Relaxed crystal structures

BaAlH5 (P21), relaxed in r2SCAN:
{"group": "P2_1", "cell": {"a": 5.56, "b": 4.553, "c": 6.756, "beta": 103.81}, "sites": [["Ba", "2a", 0.6969, 0.464, 0.3182], ["Al", "2a", 0.1613, 0.0955, 0.1643], ["H", "2a", 0.1008, 0.7948, 0.9885], ["H", "2a", 0.3445, 0.2446, 0.0247], ["H", "2a", 0.4192, 0.9367, 0.3214], ["H", "2a", 0.9651, 0.9571, 0.3029], ["H", "2a", 0.2092, 0.3846, 0.3388]]}

BaGaH5 (P21), relaxed in r2SCAN:
{"group": "P2_1", "cell": {"a": 5.486, "b": 4.641, "c": 6.751, "beta": 102}, "sites": [["Ba", "2a", 0.7049, 0.464, 0.3107], ["Ga", "2a", 0.1805, 0.0797, 0.1728], ["H", "2a", 0.1081, 0.7985, 0.9984], ["H", "2a", 0.3504, 0.2449, 0.0259], ["H", "2a", 0.433, 0.9356, 0.3293], ["H", "2a", 0.9645, 0.9597, 0.3032], ["H", "2a", 0.211, 0.379, 0.3354]]}

BaAuBH4 (R3m), relaxed in r2SCAN:
{"group": "R3m", "cell": {"a": 4.691, "c": 18.072}, "sites": [["Ba", "3a", 0, 0, 0], ["Au", "3a", 0, 0, 0.4542], ["B", "3a", 0, 0, 0.5717], ["H", "3a", 0, 0, 0.3596], ["H", "9b", 0.8576, 0.1424, 0.5948]]}

BaGaH5 (R32), relaxed in r2SCAN:
{"group": "R32", "cell": {"a": 4.724, "c": 13.685}, "sites": [["Ba", "3a", 0, 0, 0], ["Ga", "3b", 0, 0, 0.5], ["H", "6c", 0, 0, 0.3662], ["H", "9e", 0.3391, 0, 0.5]]}

BaGaH5 (P63/m), relaxed in r2SCAN:
{"group": "P6_3/m", "cell": {"a": 4.749, "c": 9.231}, "sites": [["Ba", "2b", 0, 0, 0], ["Ga", "2c", "1/3", "2/3", 0.25], ["H", "4f", "1/3", "2/3", 0.0511], ["H", "6h", 0.0184, 0.3109, 0.25]]}

BaGaH5 (F-43m), relaxed in r2SCAN:
{"group": "F-43m", "cell": {"a": 6.999}, "sites": [["Ba", "4a", 0, 0, 0], ["Ga", "4b", 0.5, 0.5, 0.5], ["H", "4c", 0.25, 0.25, 0.25], ["H", "16e", 0.6307, 0.6307, 0.6307]]}

BaGaH5 (P63mc), relaxed in r2SCAN:
{"group": "P6_3mc", "cell": {"a": 4.632, "c": 10.431}, "sites": [["Ba", "2a", 0, 0, 0], ["Ga", "2b", "1/3", "2/3", 0.2323], ["H", "2b", "1/3", "2/3", 0.9698], ["H", "2b", "1/3", "2/3", 0.3881], ["H", "6c", 0.5184, 0.4816, 0.1854]]}

BaGaH5 (P63mc), relaxed in r2SCAN:
{"group": "P6_3mc", "cell": {"a": 4.897, "c": 8.336}, "sites": [["Ba", "2b", "1/3", "2/3", 0], ["Ga", "2a", 0, 0, 0.2536], ["H", "2a", 0, 0, 0.4432], ["H", "2b", "1/3", "2/3", 0.3837], ["H", "6c", 0.8242, 0.1758, 0.1889]]}

BaAuGaH4 (P63mc), relaxed in r2SCAN:
{"group": "P6_3mc", "cell": {"a": 5.336, "c": 8.784}, "sites": [["Ba", "2b", "1/3", "2/3", 0], ["Ga", "2a", 0, 0, 0.2308], ["H", "2a", 0, 0, 0.4111], ["Au", "2b", "1/3", "2/3", 0.3748], ["H", "6c", 0.8385, 0.1615, 0.1636]]}

BaH(BH4) (P63mc), relaxed in r2SCAN:
{"group": "P6_3mc", "cell": {"a": 4.566, "c": 8.413}, "sites": [["Ba", "2b", "1/3", "2/3", 0], ["B", "2a", 0, 0, 0.2553], ["H", "2a", 0, 0, 0.3999], ["H", "2b", "1/3", "2/3", 0.4543], ["H", "6c", 0.8539, 0.1461, 0.2071]]}
